Relaxed surfaces of C3Re10N2Os (P-6m2)

Miller indices refer to the conventional cell with roughly a = 2.8 Å, c = 26.7 Å. A slab's termination, or an adsorbate's site, needn't be the most stable one. Unless it was free, the lattice is the bulk crystal's, which may come from another functional.

A (0001) slab with CN2Re4 beyond the crystal's formula (C4N4OsRe14), relaxed in r2SCAN:
23
Lattice="2.8432 0 0 -1.4216 2.4623 0 0 0 50.9388" pbc="T T F"
N 1.422 0.821 7.445
Re 0 1.642 8.563
Re 1.422 0.821 10.766
C 0 1.642 12.138
Re 1.422 0.821 13.561
Re 0 1.642 15.649
N 1.422 0.821 17.052
Re 0 1.642 18.474
Re 1.422 0.821 20.553
C 0 1.642 21.985
Re 1.422 0.821 23.325
Os 0 1.642 25.469
Re 1.422 0.821 27.614
C 0 1.642 28.954
Re 1.422 0.821 30.386
Re 0 1.642 32.465
N 1.422 0.821 33.887
Re 0 1.642 35.29
Re 1.422 0.821 37.378
C 0 1.642 38.801
Re 1.422 0.821 40.172
Re 0 1.642 42.376
N 1.422 0.821 43.494

A (0001) slab with C2N2OsRe6 beyond the crystal's formula (C5N4Os2Re16), relaxed in r2SCAN:
27
Lattice="2.8432 0 0 -1.4216 2.4623 0 0 0 57.9475" pbc="T T F"
N 1.422 0.821 7.458
Re 0 1.642 8.56
Re 1.422 0.821 10.742
C 0 1.642 12.163
Re 1.422 0.821 13.533
Os 0 1.642 15.67
Re 1.422 0.821 17.804
C 0 1.642 19.158
Re 1.422 0.821 20.575
Re 0 1.642 22.664
N 1.422 0.821 24.076
Re 0 1.642 25.488
Re 1.422 0.821 27.585
C 0 1.642 28.974
Re 1.422 0.821 30.362
Re 0 1.642 32.459
N 1.422 0.821 33.872
Re 0 1.642 35.284
Re 1.422 0.821 37.373
C 0 1.642 38.789
Re 1.422 0.821 40.143
Os 0 1.642 42.278
Re 1.422 0.821 44.414
C 0 1.642 45.785
Re 1.422 0.821 47.206
Re 0 1.642 49.387
N 1.422 0.821 50.49

A (0001) slab with C2N2Re8 beyond the crystal's formula (C8N6Os2Re28), relaxed in r2SCAN:
44
Lattice="2.8432 0 0 0 4.9245 0 0 0 50.9388" pbc="T T F"
N 1.422 0.718 7.58
Re 0 1.666 8.597
Re 1.422 4.074 8.684
Re 1.422 0.818 10.758
Re 0 3.295 10.789
C 0 1.647 12.131
C 1.422 4.115 12.167
Re 1.422 0.827 13.549
Re 0 3.286 13.571
Re 0 1.642 15.647
Re 1.422 4.112 15.646
N 1.422 0.826 17.054
N 0 3.287 17.064
Re 0 1.644 18.472
Re 1.422 4.109 18.469
Re 1.422 0.826 20.551
Re 0 3.286 20.552
C 0 1.646 21.987
C 1.422 4.108 21.983
Re 1.422 0.825 23.325
Re 0 3.287 23.325
Os 0 1.647 25.469
Os 1.422 4.108 25.469
Re 1.422 0.825 27.614
Re 0 3.287 27.614
C 0 1.646 28.952
C 1.422 4.108 28.955
Re 1.422 0.826 30.388
Re 0 3.286 30.387
Re 0 1.644 32.467
Re 1.422 4.109 32.469
N 1.422 0.826 33.885
N 0 3.287 33.875
Re 0 1.642 35.292
Re 1.422 4.112 35.293
Re 1.422 0.827 37.39
Re 0 3.286 37.368
C 0 1.647 38.807
C 1.422 4.115 38.772
Re 0 3.295 40.15
Re 1.422 0.818 40.181
Re 0 1.666 42.342
Re 1.422 4.074 42.255
N 1.422 0.718 43.359

A (0001) slab with COsRe2 beyond the crystal's formula (C10N6Os4Re32), relaxed in r2SCAN:
52
Lattice="2.8432 0 0 0 4.9245 0 0 0 57.9475" pbc="T T F"
N 1.422 0.712 7.583
Re 0 1.668 8.598
Re 1.422 4.059 8.678
Re 1.422 0.812 10.732
Re 0 3.294 10.763
C 0 1.651 12.15
C 1.422 4.112 12.198
Re 1.422 0.829 13.521
Re 0 3.285 13.542
Os 0 1.636 15.667
Os 1.422 4.119 15.666
Re 1.422 0.825 17.809
Re 0 3.285 17.808
C 0 1.646 19.159
C 1.422 4.108 19.151
Re 1.422 0.826 20.58
Re 0 3.288 20.582
Re 0 1.646 22.668
Re 1.422 4.108 22.665
N 1.422 0.826 24.07
N 0 3.288 24.074
Re 0 1.646 25.492
Re 1.422 4.108 25.49
Re 1.422 0.826 27.585
Re 0 3.288 27.586
C 0 1.647 28.974
C 1.422 4.108 28.974
Re 1.422 0.826 30.362
Re 0 3.288 30.361
Re 0 1.646 32.455
Re 1.422 4.108 32.457
N 1.422 0.826 33.877
N 0 3.288 33.873
Re 0 1.646 35.28
Re 1.422 4.108 35.282
Re 1.422 0.826 37.368
Re 0 3.288 37.366
C 0 1.646 38.789
C 1.422 4.108 38.797
Re 1.422 0.825 40.139
Re 0 3.285 40.139
Os 0 1.636 42.28
Os 1.422 4.119 42.281
Re 1.422 0.829 44.427
Re 0 3.285 44.406
C 1.422 4.112 45.75
C 0 1.651 45.798
Re 1.422 0.812 47.215
Re 0 3.294 47.185
Re 1.422 4.059 49.269
Re 0 1.668 49.35
N 1.422 0.712 50.365
